Relaxed structures from a DFT study of Bi on C's site at the coherent twin boundary on (111) in C (Fd-3m)

They can include metastable forms and reference structures, such as a clean host or a free molecule. Learned potentials proposed many of the starting structures, and made any amorphous part.

A guest at one site (BiC431, charge +1), relaxed in r2SCAN:
432
Lattice="7.5515 -4.3599 0 0 8.7197 0 0 0 37.0507" pbc="T T T"
C 3.793 -2.19 1.515
C 6.27 -2.09 1.532
Bi 0.001 0 1.5
C 2.607 -0.025 1.532
C 5.035 0 1.518
C 6.227 2.115 1.532
C 3.76 2.17 1.515
C 1.283 2.269 1.532
C 4.945 4.335 1.533
C 0.001 4.379 1.515
C 2.518 4.36 1.518
C 1.325 6.474 1.532
C 5.032 -2.905 2.049
C 3.834 -0.737 2.037
C 6.273 -0.672 2.037
C 4.998 1.408 2.037
C 2.521 1.455 2.049
C 3.719 3.623 2.037
C 1.279 3.688 2.037
C 0.001 5.81 2.049
C 2.555 5.768 2.037
C 1.561 -0.901 2.167
C 0.001 1.802 2.167
C 5.991 3.458 2.167
C 5.03 -2.904 3.598
C 3.793 -0.732 3.605
C 6.29 -0.71 3.605
C 5.022 1.441 3.605
C 2.523 1.456 3.598
C 3.76 3.628 3.605
C 1.263 3.65 3.605
C 0.001 5.807 3.598
C 2.531 5.801 3.605
C 1.324 -0.764 3.654
C 0.001 1.528 3.654
C 6.229 3.596 3.654
C 6.28 -3.626 4.118
C 5.041 -1.45 4.119
C 1.273 0.734 4.118
C 3.776 0.72 4.119
C 6.288 0.73 4.119
C 2.512 2.91 4.119
C 1.265 5.09 4.119
C 3.776 5.08 4.119
C 0.001 7.251 4.118
C 2.553 -1.474 4.165
C 0.001 2.947 4.165
C 5 2.886 4.165
C 6.291 -3.632 5.661
C 2.537 -1.464 5.684
C 5.039 -1.454 5.664
C 1.261 0.728 5.661
C 3.774 0.723 5.664
C 6.292 0.73 5.664
C 0.001 2.929 5.684
C 2.514 2.906 5.664
C 5.016 2.895 5.684
C 1.261 5.09 5.664
C 3.778 5.083 5.664
C 0.001 7.264 5.661
C 3.786 -2.185 6.188
C 6.294 -2.176 6.179
C 0.001 0 6.169
C 2.521 -0.003 6.179
C 5.035 0 6.176
C 1.258 2.184 6.179
C 3.767 2.174 6.188
C 6.289 2.178 6.179
C 0.001 4.371 6.188
C 2.518 4.36 6.176
C 5.031 4.357 6.179
C 1.263 6.538 6.179
C 3.782 -2.183 7.719
C 6.293 -2.18 7.715
C 0.001 0 7.71
C 2.518 0 7.715
C 5.035 0 7.714
C 1.259 2.18 7.715
C 3.771 2.177 7.719
C 6.293 2.18 7.715
C 0.001 4.366 7.719
C 2.518 4.36 7.714
C 5.035 4.36 7.715
C 1.259 6.54 7.715
C 5.037 -2.908 8.234
C 1.259 -0.727 8.228
C 3.777 -0.728 8.231
C 6.294 -0.725 8.231
C 0.001 1.453 8.228
C 2.516 1.452 8.234
C 5.034 1.453 8.231
C 1.259 3.634 8.231
C 3.775 3.632 8.231
C 6.293 3.633 8.228
C 0.001 5.815 8.234
C 2.519 5.812 8.231
C 5.036 -2.907 9.793
C 1.259 -0.727 9.791
C 3.777 -0.727 9.792
C 6.293 -0.727 9.792
C 0.001 1.453 9.791
C 2.517 1.453 9.793
C 5.035 1.453 9.792
C 1.259 3.633 9.792
C 3.776 3.633 9.792
C 6.294 3.633 9.791
C 0.001 5.814 9.793
C 2.518 5.813 9.792
C 3.777 -2.18 10.308
C 6.294 -2.18 10.307
C 0.001 0 10.306
C 2.517 0 10.307
C 5.035 0 10.308
C 1.259 2.18 10.307
C 3.776 2.18 10.308
C 6.293 2.18 10.307
C 0.001 4.36 10.308
C 2.518 4.36 10.308
C 5.035 4.359 10.307
C 1.259 6.54 10.307
C 3.776 -2.18 11.843
C 6.294 -2.18 11.843
C 0.001 0 11.843
C 2.518 0 11.843
C 5.035 0 11.843
C 1.259 2.18 11.843
C 3.776 2.18 11.843
C 6.293 2.18 11.843
C 0.001 4.36 11.843
C 2.518 4.36 11.843
C 5.035 4.359 11.843
C 1.259 6.54 11.843
C 6.294 -3.633 12.355
C 2.518 -1.453 12.355
C 5.035 -1.453 12.355
C 1.259 0.726 12.355
C 3.776 0.726 12.355
C 6.293 0.727 12.355
C 0.001 2.906 12.355
C 2.518 2.906 12.355
C 5.035 2.906 12.355
C 1.259 5.086 12.355
C 3.776 5.086 12.355
C 0.001 7.266 12.355
C 6.293 -3.633 13.892
C 2.518 -1.453 13.892
C 5.035 -1.453 13.892
C 1.259 0.726 13.892
C 3.776 0.726 13.892
C 6.293 0.727 13.892
C 0.001 2.906 13.892
C 2.518 2.906 13.892
C 5.035 2.906 13.892
C 1.259 5.086 13.892
C 3.776 5.086 13.892
C 0.001 7.266 13.892
C 5.035 -2.907 14.403
C 1.259 -0.727 14.404
C 3.776 -0.727 14.404
C 6.293 -0.727 14.404
C 0.001 1.453 14.404
C 2.518 1.453 14.403
C 5.035 1.453 14.404
C 1.259 3.633 14.404
C 3.776 3.633 14.404
C 6.293 3.633 14.404
C 0.001 5.813 14.403
C 2.518 5.813 14.404
C 5.035 -2.907 15.941
C 1.259 -0.727 15.941
C 3.776 -0.727 15.941
C 6.293 -0.727 15.941
C 0.001 1.453 15.941
C 2.518 1.453 15.941
C 5.035 1.453 15.941
C 1.259 3.633 15.941
C 3.776 3.633 15.941
C 6.293 3.633 15.941
C 0.001 5.813 15.941
C 2.518 5.813 15.941
C 3.776 -2.18 16.452
C 6.293 -2.18 16.452
C 0.001 0 16.452
C 2.518 0 16.452
C 5.035 0 16.452
C 1.259 2.18 16.452
C 3.776 2.18 16.452
C 6.293 2.18 16.452
C 0.001 4.36 16.452
C 2.518 4.36 16.452
C 5.035 4.36 16.452
C 1.259 6.54 16.452
C 3.776 -2.18 17.989
C 6.293 -2.18 17.989
C 0.001 0 17.989
C 2.518 0 17.989
C 5.035 0 17.989
C 1.259 2.18 17.989
C 3.776 2.18 17.989
C 6.293 2.18 17.989
C 0.001 4.36 17.989
C 2.518 4.36 17.989
C 5.035 4.36 17.989
C 1.259 6.54 17.989
C 6.293 -3.633 18.501
C 2.518 -1.453 18.501
C 5.035 -1.453 18.501
C 1.259 0.726 18.501
C 3.776 0.726 18.501
C 6.293 0.726 18.501
C 0.001 2.906 18.501
C 2.518 2.906 18.501
C 5.035 2.906 18.501
C 1.259 5.086 18.501
C 3.776 5.086 18.501
C 0.001 7.266 18.501
C 6.293 -3.633 20.038
C 2.518 -1.453 20.038
C 5.035 -1.453 20.038
C 1.259 0.726 20.038
C 3.776 0.726 20.038
C 6.293 0.726 20.038
C 0.001 2.906 20.038
C 2.518 2.906 20.038
C 5.035 2.906 20.038
C 1.259 5.086 20.038
C 3.776 5.086 20.038
C 0.001 7.266 20.038
C 5.035 -2.907 20.549
C 1.259 -0.727 20.549
C 3.776 -0.727 20.549
C 6.293 -0.727 20.549
C 0.001 1.453 20.549
C 2.518 1.453 20.549
C 5.035 1.453 20.549
C 1.259 3.633 20.549
C 3.776 3.633 20.549
C 6.293 3.633 20.549
C 0.001 5.813 20.549
C 2.518 5.813 20.549
C 5.035 -2.907 22.086
C 1.259 -0.727 22.086
C 3.776 -0.727 22.086
C 6.293 -0.727 22.086
C 0.001 1.453 22.086
C 2.518 1.453 22.086
C 5.035 1.453 22.086
C 1.259 3.633 22.086
C 3.776 3.633 22.086
C 6.293 3.633 22.086
C 0.001 5.813 22.086
C 2.518 5.813 22.086
C 3.776 -2.18 22.598
C 6.293 -2.18 22.598
C 0.001 0 22.598
C 2.518 0 22.598
C 5.035 0 22.598
C 1.259 2.18 22.598
C 3.776 2.18 22.598
C 6.293 2.18 22.598
C 0.001 4.36 22.598
C 2.518 4.36 22.598
C 5.035 4.36 22.598
C 1.259 6.54 22.598
C 3.776 -2.18 24.135
C 6.293 -2.18 24.135
C 0.001 0 24.135
C 2.518 0 24.135
C 5.035 0 24.135
C 1.259 2.18 24.135
C 3.776 2.18 24.135
C 6.293 2.18 24.135
C 0.001 4.36 24.135
C 2.518 4.36 24.135
C 5.035 4.36 24.135
C 1.259 6.54 24.135
C 6.293 -3.633 24.647
C 2.518 -1.453 24.647
C 5.035 -1.453 24.647
C 1.259 0.726 24.647
C 3.776 0.726 24.647
C 6.293 0.726 24.647
C 0.001 2.906 24.647
C 2.518 2.906 24.647
C 5.035 2.906 24.647
C 1.259 5.086 24.647
C 3.776 5.086 24.647
C 0.001 7.266 24.647
C 6.293 -3.633 26.182
C 2.518 -1.453 26.182
C 5.035 -1.453 26.182
C 1.259 0.726 26.182
C 3.776 0.727 26.182
C 6.293 0.726 26.182
C 0.001 2.906 26.182
C 2.518 2.906 26.182
C 5.035 2.906 26.182
C 1.259 5.086 26.182
C 3.776 5.086 26.182
C 0.001 7.266 26.182
C 5.035 -2.907 26.698
C 1.259 -0.727 26.698
C 3.776 -0.727 26.698
C 6.293 -0.727 26.698
C 0.001 1.453 26.698
C 2.518 1.453 26.698
C 5.035 1.453 26.698
C 1.259 3.633 26.698
C 3.776 3.633 26.698
C 6.294 3.633 26.698
C 0.001 5.813 26.698
C 2.518 5.813 26.698
C 5.035 -2.907 28.259
C 1.259 -0.727 28.259
C 3.776 -0.727 28.259
C 6.293 -0.727 28.259
C 0.001 1.453 28.259
C 2.518 1.453 28.259
C 5.035 1.453 28.259
C 1.259 3.633 28.259
C 3.776 3.633 28.259
C 6.294 3.633 28.259
C 0.001 5.813 28.259
C 2.517 5.813 28.259
C 6.293 -3.633 28.775
C 2.517 -1.453 28.774
C 5.034 -1.453 28.774
C 1.259 0.727 28.775
C 3.777 0.727 28.774
C 6.293 0.726 28.774
C 0.001 2.906 28.774
C 2.518 2.907 28.774
C 5.035 2.907 28.774
C 1.259 5.086 28.774
C 3.776 5.087 28.774
C 0.001 7.266 28.775
C 6.293 -3.633 30.311
C 2.517 -1.453 30.308
C 5.034 -1.453 30.31
C 1.26 0.727 30.311
C 3.777 0.727 30.31
C 6.293 0.725 30.31
C 0.001 2.906 30.308
C 2.519 2.907 30.31
C 5.035 2.907 30.308
C 1.259 5.085 30.31
C 3.775 5.087 30.31
C 0.001 7.266 30.311
C 3.773 -2.178 30.821
C 6.292 -2.179 30.821
C 0.001 0 30.823
C 2.519 0 30.821
C 5.035 0 30.824
C 1.26 2.181 30.821
C 3.779 2.181 30.821
C 6.293 2.178 30.821
C 0.001 4.356 30.821
C 2.518 4.36 30.824
C 5.033 4.36 30.821
C 1.26 6.538 30.821
C 3.772 -2.178 32.356
C 6.291 -2.178 32.358
C 0.001 0 32.361
C 2.521 0.001 32.358
C 5.035 0 32.363
C 1.262 2.182 32.358
C 3.781 2.182 32.356
C 6.293 2.176 32.358
C 0.001 4.355 32.356
C 2.518 4.36 32.363
C 5.031 4.361 32.358
C 1.26 6.536 32.358
C 5.025 -2.901 32.863
C 1.263 -0.729 32.867
C 3.776 -0.726 32.875
C 6.293 -0.727 32.875
C 0.001 1.458 32.867
C 2.528 1.459 32.863
C 5.035 1.453 32.875
C 1.26 3.633 32.875
C 3.776 3.634 32.875
C 6.289 3.631 32.867
C 0.001 5.801 32.863
C 2.517 5.812 32.875
C 5.018 -2.897 34.392
C 1.269 -0.732 34.4
C 3.778 -0.725 34.42
C 6.292 -0.726 34.42
C 0.001 1.464 34.4
C 2.534 1.463 34.392
C 5.035 1.451 34.42
C 1.261 3.633 34.42
C 3.775 3.634 34.42
C 6.284 3.627 34.4
C 0.001 5.794 34.392
C 2.517 5.811 34.42
C 6.26 -3.614 34.881
C 2.523 -1.456 34.933
C 5.033 -1.451 34.932
C 1.293 0.746 34.881
C 3.779 0.727 34.932
C 6.293 0.723 34.932
C 0.001 2.912 34.933
C 2.52 2.909 34.932
C 5.03 2.904 34.933
C 1.26 5.083 34.932
C 3.773 5.087 34.932
C 0.001 7.227 34.881
C 6.263 -3.616 36.393
C 1.29 0.744 36.393
C 0.001 7.231 36.393
C 2.528 -1.46 36.484
C 5.035 -1.451 36.485
C 3.778 0.725 36.485
C 6.291 0.726 36.485
C 0.001 2.919 36.484
C 2.517 2.909 36.485
C 5.024 2.9 36.484
C 1.261 5.086 36.485
C 3.775 5.085 36.485
C 0.001 0 36.626
C 3.786 -2.186 37.009
C 6.297 -2.164 36.998
C 2.53 -0.012 36.998
C 5.035 0 37.007
C 1.255 2.196 36.998
C 3.767 2.174 37.009
C 6.277 2.175 36.998
C 5.023 4.348 36.998
C 0.001 4.371 37.009
C 2.518 4.36 37.007
C 1.275 6.535 36.998

A guest at one site (BiC431, charge +1), relaxed in r2SCAN:
432
Lattice="7.5515 -4.3599 0 0 8.7197 0 0 0 37.0507" pbc="T T T"
C 3.766 -2.174 1.526
C 6.277 -2.175 1.538
C 2.529 0.012 1.538
C 5.035 0 1.528
C 1.275 2.185 1.538
C 3.786 2.186 1.526
C 6.297 2.164 1.538
C 0 4.349 1.526
C 2.518 4.36 1.528
C 5.023 4.372 1.538
C 1.255 6.524 1.538
C 0 0 1.91
C 5.024 -2.9 2.052
C 1.29 -0.744 2.143
C 3.778 -0.725 2.051
C 6.291 -0.726 2.051
C 0 1.489 2.143
C 2.528 1.459 2.052
C 5.035 1.451 2.051
C 1.261 3.634 2.051
C 3.774 3.635 2.051
C 6.263 3.616 2.143
C 0 5.801 2.052
C 2.517 5.811 2.051
C 5.03 -2.904 3.603
C 3.779 -0.727 3.603
C 6.293 -0.724 3.603
C 2.522 1.456 3.603
C 5.033 1.451 3.603
C 1.26 3.636 3.603
C 3.773 3.632 3.603
C 0 5.808 3.603
C 2.52 5.811 3.603
C 1.293 -0.746 3.655
C 0 1.492 3.655
C 6.259 3.614 3.655
C 6.284 -3.628 4.136
C 2.534 -1.463 4.143
C 5.035 -1.451 4.116
C 1.269 0.732 4.136
C 3.777 0.725 4.116
C 6.291 0.726 4.116
C 0 2.926 4.143
C 2.517 2.908 4.116
C 5.018 2.897 4.143
C 1.261 5.086 4.116
C 3.775 5.085 4.116
C 0 7.255 4.136
C 6.289 -3.631 5.668
C 2.528 -1.459 5.673
C 5.035 -1.453 5.66
C 1.263 0.729 5.668
C 3.776 0.726 5.66
C 6.293 0.727 5.66
C 0 2.918 5.673
C 2.517 2.907 5.66
C 5.025 2.901 5.673
C 1.26 5.087 5.66
C 3.776 5.086 5.66
C 0 7.262 5.668
C 3.78 -2.182 6.179
C 6.293 -2.176 6.178
C 0 0 6.175
C 2.521 -0.001 6.178
C 5.035 0 6.172
C 1.26 2.184 6.178
C 3.772 2.178 6.179
C 6.29 2.177 6.178
C 0 4.365 6.179
C 2.518 4.36 6.172
C 5.031 4.359 6.178
C 1.262 6.537 6.178
C 3.779 -2.182 7.714
C 6.293 -2.178 7.713
C 0 0 7.711
C 2.519 0 7.713
C 5.035 0 7.711
C 1.26 2.181 7.713
C 3.773 2.178 7.714
C 6.292 2.179 7.713
C 0 4.363 7.714
C 2.518 4.36 7.711
C 5.033 4.36 7.713
C 1.26 6.539 7.713
C 5.035 -2.907 8.23
C 1.26 -0.727 8.227
C 3.777 -0.727 8.228
C 6.293 -0.725 8.228
C 0 1.454 8.227
C 2.517 1.453 8.23
C 5.034 1.453 8.228
C 1.259 3.634 8.228
C 3.775 3.633 8.228
C 6.293 3.633 8.227
C 0 5.814 8.23
C 2.519 5.813 8.228
C 5.035 -2.907 9.79
C 1.259 -0.727 9.789
C 3.777 -0.727 9.789
C 6.293 -0.726 9.789
C 0 1.453 9.789
C 2.517 1.453 9.79
C 5.034 1.453 9.789
C 1.259 3.634 9.789
C 3.776 3.633 9.789
C 6.293 3.633 9.789
C 0 5.814 9.79
C 2.518 5.813 9.789
C 3.776 -2.18 10.305
C 6.294 -2.18 10.305
C 0 0 10.304
C 2.518 0 10.305
C 5.035 0 10.305
C 1.259 2.18 10.305
C 3.776 2.18 10.305
C 6.293 2.18 10.305
C 0 4.36 10.305
C 2.518 4.36 10.305
C 5.035 4.36 10.305
C 1.259 6.54 10.305
C 3.776 -2.18 11.841
C 6.294 -2.18 11.84
C 0 0 11.84
C 2.518 0 11.84
C 5.035 0 11.841
C 1.259 2.18 11.84
C 3.776 2.18 11.841
C 6.293 2.18 11.84
C 0 4.36 11.841
C 2.518 4.36 11.841
C 5.035 4.36 11.84
C 1.259 6.54 11.84
C 6.293 -3.633 12.352
C 2.518 -1.453 12.352
C 5.035 -1.453 12.352
C 1.259 0.727 12.352
C 3.776 0.727 12.352
C 6.293 0.727 12.352
C 0 2.907 12.352
C 2.518 2.907 12.352
C 5.035 2.907 12.352
C 1.259 5.087 12.352
C 3.776 5.086 12.352
C 0 7.266 12.352
C 6.293 -3.633 13.889
C 2.518 -1.453 13.889
C 5.035 -1.453 13.889
C 1.259 0.727 13.889
C 3.776 0.727 13.889
C 6.293 0.727 13.889
C 0 2.907 13.889
C 2.518 2.907 13.889
C 5.035 2.907 13.889
C 1.259 5.087 13.889
C 3.776 5.086 13.889
C 0 7.266 13.889
C 5.035 -2.907 14.401
C 1.259 -0.727 14.401
C 3.776 -0.727 14.401
C 6.293 -0.727 14.401
C 0 1.453 14.401
C 2.518 1.453 14.401
C 5.035 1.453 14.401
C 1.259 3.633 14.401
C 3.776 3.633 14.401
C 6.293 3.633 14.401
C 0 5.813 14.401
C 2.518 5.813 14.401
C 5.035 -2.907 15.938
C 1.259 -0.727 15.938
C 3.776 -0.727 15.938
C 6.293 -0.727 15.938
C 0 1.453 15.938
C 2.518 1.453 15.938
C 5.035 1.453 15.938
C 1.259 3.633 15.938
C 3.776 3.633 15.938
C 6.293 3.633 15.938
C 0 5.813 15.938
C 2.518 5.813 15.938
C 3.776 -2.18 16.449
C 6.293 -2.18 16.449
C 0 0 16.449
C 2.518 0 16.449
C 5.035 0 16.449
C 1.259 2.18 16.449
C 3.776 2.18 16.449
C 6.293 2.18 16.449
C 0 4.36 16.449
C 2.518 4.36 16.449
C 5.035 4.36 16.449
C 1.259 6.54 16.449
C 3.776 -2.18 17.986
C 6.293 -2.18 17.986
C 0 0 17.986
C 2.518 0 17.986
C 5.035 0 17.986
C 1.259 2.18 17.986
C 3.776 2.18 17.986
C 6.293 2.18 17.986
C 0 4.36 17.986
C 2.518 4.36 17.986
C 5.035 4.36 17.986
C 1.259 6.54 17.986
C 6.293 -3.633 18.498
C 2.518 -1.453 18.498
C 5.035 -1.453 18.498
C 1.259 0.727 18.498
C 3.776 0.727 18.498
C 6.293 0.727 18.498
C 0 2.907 18.498
C 2.518 2.907 18.498
C 5.035 2.907 18.498
C 1.259 5.086 18.498
C 3.776 5.086 18.498
C 0 7.266 18.498
C 6.293 -3.633 20.035
C 2.518 -1.453 20.035
C 5.035 -1.453 20.035
C 1.259 0.727 20.035
C 3.776 0.727 20.035
C 6.293 0.727 20.035
C 0 2.907 20.035
C 2.518 2.907 20.035
C 5.035 2.907 20.035
C 1.259 5.086 20.035
C 3.776 5.086 20.035
C 0 7.266 20.035
C 5.035 -2.907 20.547
C 1.259 -0.727 20.547
C 3.776 -0.727 20.547
C 6.293 -0.727 20.547
C 0 1.453 20.547
C 2.518 1.453 20.547
C 5.035 1.453 20.547
C 1.259 3.633 20.547
C 3.776 3.633 20.547
C 6.293 3.633 20.547
C 0 5.813 20.547
C 2.518 5.813 20.547
C 5.035 -2.907 22.084
C 1.259 -0.727 22.084
C 3.776 -0.727 22.084
C 6.293 -0.727 22.084
C 0 1.453 22.084
C 2.518 1.453 22.084
C 5.035 1.453 22.084
C 1.259 3.633 22.084
C 3.776 3.633 22.084
C 6.293 3.633 22.084
C 0 5.813 22.084
C 2.518 5.813 22.084
C 3.776 -2.18 22.595
C 6.293 -2.18 22.595
C 0 0 22.595
C 2.518 0 22.595
C 5.035 0 22.595
C 1.259 2.18 22.595
C 3.776 2.18 22.595
C 6.293 2.18 22.595
C 0 4.36 22.595
C 2.518 4.36 22.595
C 5.035 4.36 22.595
C 1.259 6.54 22.595
C 3.776 -2.18 24.132
C 6.293 -2.18 24.132
C 0 0 24.132
C 2.518 0 24.132
C 5.035 0 24.132
C 1.259 2.18 24.132
C 3.776 2.18 24.132
C 6.293 2.18 24.132
C 0 4.36 24.132
C 2.518 4.36 24.132
C 5.035 4.36 24.132
C 1.259 6.54 24.132
C 6.293 -3.633 24.644
C 2.518 -1.453 24.644
C 5.035 -1.453 24.644
C 1.259 0.727 24.644
C 3.776 0.727 24.644
C 6.293 0.727 24.644
C 0 2.906 24.644
C 2.518 2.906 24.644
C 5.035 2.907 24.644
C 1.259 5.086 24.644
C 3.776 5.087 24.644
C 0 7.266 24.644
C 6.293 -3.633 26.18
C 2.517 -1.453 26.18
C 5.035 -1.453 26.18
C 1.259 0.727 26.18
C 3.776 0.727 26.18
C 6.293 0.727 26.18
C 0 2.906 26.18
C 2.518 2.907 26.18
C 5.035 2.907 26.18
C 1.259 5.086 26.18
C 3.776 5.087 26.18
C 0 7.266 26.18
C 5.035 -2.907 26.695
C 1.259 -0.726 26.695
C 3.776 -0.727 26.695
C 6.293 -0.727 26.695
C 0 1.453 26.695
C 2.517 1.453 26.695
C 5.035 1.453 26.695
C 1.259 3.633 26.695
C 3.776 3.633 26.695
C 6.294 3.633 26.695
C 0 5.813 26.695
C 2.517 5.813 26.695
C 5.035 -2.907 28.257
C 1.258 -0.726 28.256
C 3.776 -0.726 28.256
C 6.293 -0.727 28.256
C 0 1.453 28.256
C 2.518 1.453 28.257
C 5.035 1.453 28.256
C 1.259 3.633 28.256
C 3.776 3.633 28.256
C 6.294 3.633 28.256
C 0 5.813 28.257
C 2.517 5.813 28.256
C 6.294 -3.633 28.772
C 2.516 -1.453 28.77
C 5.034 -1.453 28.772
C 1.259 0.726 28.772
C 3.776 0.727 28.772
C 6.293 0.726 28.771
C 0 2.905 28.77
C 2.518 2.907 28.772
C 5.036 2.907 28.77
C 1.259 5.086 28.772
C 3.776 5.087 28.771
C 0 7.267 28.772
C 6.293 -3.633 30.31
C 2.516 -1.452 30.304
C 5.033 -1.453 30.307
C 1.259 0.727 30.31
C 3.777 0.727 30.307
C 6.293 0.725 30.307
C 0 2.904 30.304
C 2.519 2.907 30.307
C 5.037 2.908 30.304
C 1.259 5.085 30.307
C 3.775 5.087 30.307
C 0 7.266 30.31
C 3.771 -2.177 30.815
C 6.293 -2.18 30.819
C 0 0 30.824
C 2.518 0 30.819
C 5.035 0 30.821
C 1.259 2.18 30.819
C 3.781 2.183 30.815
C 6.293 2.18 30.819
C 0 4.354 30.815
C 2.517 4.36 30.821
C 5.034 4.36 30.819
C 1.259 6.54 30.819
C 3.767 -2.174 32.348
C 3.785 2.185 32.348
C 0 4.349 32.348
C 6.289 -2.178 32.357
C 0 0 32.367
C 2.521 0.003 32.357
C 5.035 0 32.36
C 1.263 2.182 32.357
C 6.294 2.175 32.357
C 2.517 4.36 32.36
C 5.031 4.363 32.357
C 1.258 6.535 32.357
C 5.016 -2.895 32.852
C 1.261 -0.728 32.875
C 3.774 -0.724 32.872
C 6.292 -0.73 32.872
C 0 1.456 32.875
C 2.537 1.464 32.852
C 5.038 1.454 32.872
C 1.261 3.63 32.872
C 3.778 3.636 32.872
C 6.291 3.632 32.875
C 0 5.791 32.852
C 2.514 5.813 32.872
C 5 -2.886 34.371
C 1.272 -0.734 34.417
C 3.776 -0.72 34.417
C 6.288 -0.73 34.417
C 0 1.469 34.417
C 2.553 1.474 34.371
C 5.041 1.45 34.417
C 1.265 3.63 34.417
C 3.776 3.64 34.417
C 6.28 3.625 34.417
C 0 5.773 34.371
C 2.512 5.81 34.417
C 6.229 -3.596 34.881
C 2.522 -1.456 34.937
C 5.022 -1.441 34.93
C 3.793 0.732 34.93
C 6.29 0.71 34.93
C 1.323 0.764 34.881
C 0 2.912 34.937
C 2.53 2.918 34.93
C 5.03 2.904 34.937
C 1.263 5.069 34.93
C 3.759 5.092 34.93
C 0 7.192 34.881
C 5.991 -3.459 36.369
C 1.561 0.901 36.369
C 0 6.917 36.369
C 2.52 -1.455 36.487
C 4.997 -1.408 36.498
C 3.834 0.737 36.498
C 6.273 0.672 36.498
C 0 2.91 36.487
C 5.032 2.905 36.487
C 2.555 2.951 36.498
C 1.279 5.032 36.498
C 3.719 5.097 36.498
C 3.76 -2.17 37.02
C 6.227 -2.115 37.003
Bi 0 0 37.036
C 2.607 0.025 37.003
C 5.035 0 37.017
C 6.27 2.09 37.003
C 1.325 2.245 37.003
C 3.792 2.189 37.02
C 0 4.341 37.02
C 2.518 4.36 37.017
C 4.945 4.385 37.003
C 1.282 6.45 37.003
